Relaxed surfaces of HgSbZn2I3 (Pmm2)

Miller indices refer to the conventional cell with roughly a = 4.6 Å, b = 8.6 Å, c = 6.5 Å. A slab's termination, or an adsorbate's site, needn't be the most stable one. Unless it was free, the lattice is the bulk crystal's, which may come from another functional.

A (122) slab (5 Hg, 15 I, 5 Sb and 10 Zn atoms), relaxed in r2SCAN+rVV10 with the first 7 atoms held:
35
Lattice="10.7071 0 0 3.5709 10.4697 0 0 0 23.5145" pbc="T T F"
Hg 10.707 8.036 11.563
Sb 7.911 0.103 11.708
Zn 10.463 0.026 11.848
I 4.272 5.29 11.796
I 7.64 7.925 11.763
Zn 6.911 5.255 11.858
I 11.512 2.586 11.952
Sb 1.154 2.521 6.312
I 8.026 8.222 7.144
I 7.945 0.293 7.453
I 4.518 5.351 7.47
Zn 3.299 3.021 7.676
Hg 0.714 0.468 7.901
Zn 10.382 8.395 7.935
Hg 10.999 4.221 8.255
Sb 11.481 6.601 9.403
I 4.358 1.505 9.504
I 7.851 4.033 9.571
Zn 3.316 6.39 9.603
Zn 7.037 1.504 9.731
I 4.512 8.989 9.821
I 4.156 1.242 13.745
Zn 10.319 3.981 13.936
I 4.216 9.144 13.902
Hg 7.379 1.436 13.998
Sb 7.783 4.092 13.98
I 11.354 6.541 14.206
Zn 6.853 9.072 14.252
Zn 3.042 2.937 15.319
Hg 7.259 6.035 15.739
Zn 9.905 8.325 15.724
I 11.32 2.586 16.031
I 4.125 4.982 16.209
I 11.599 10.22 16.288
Sb 7.553 8.506 16.669
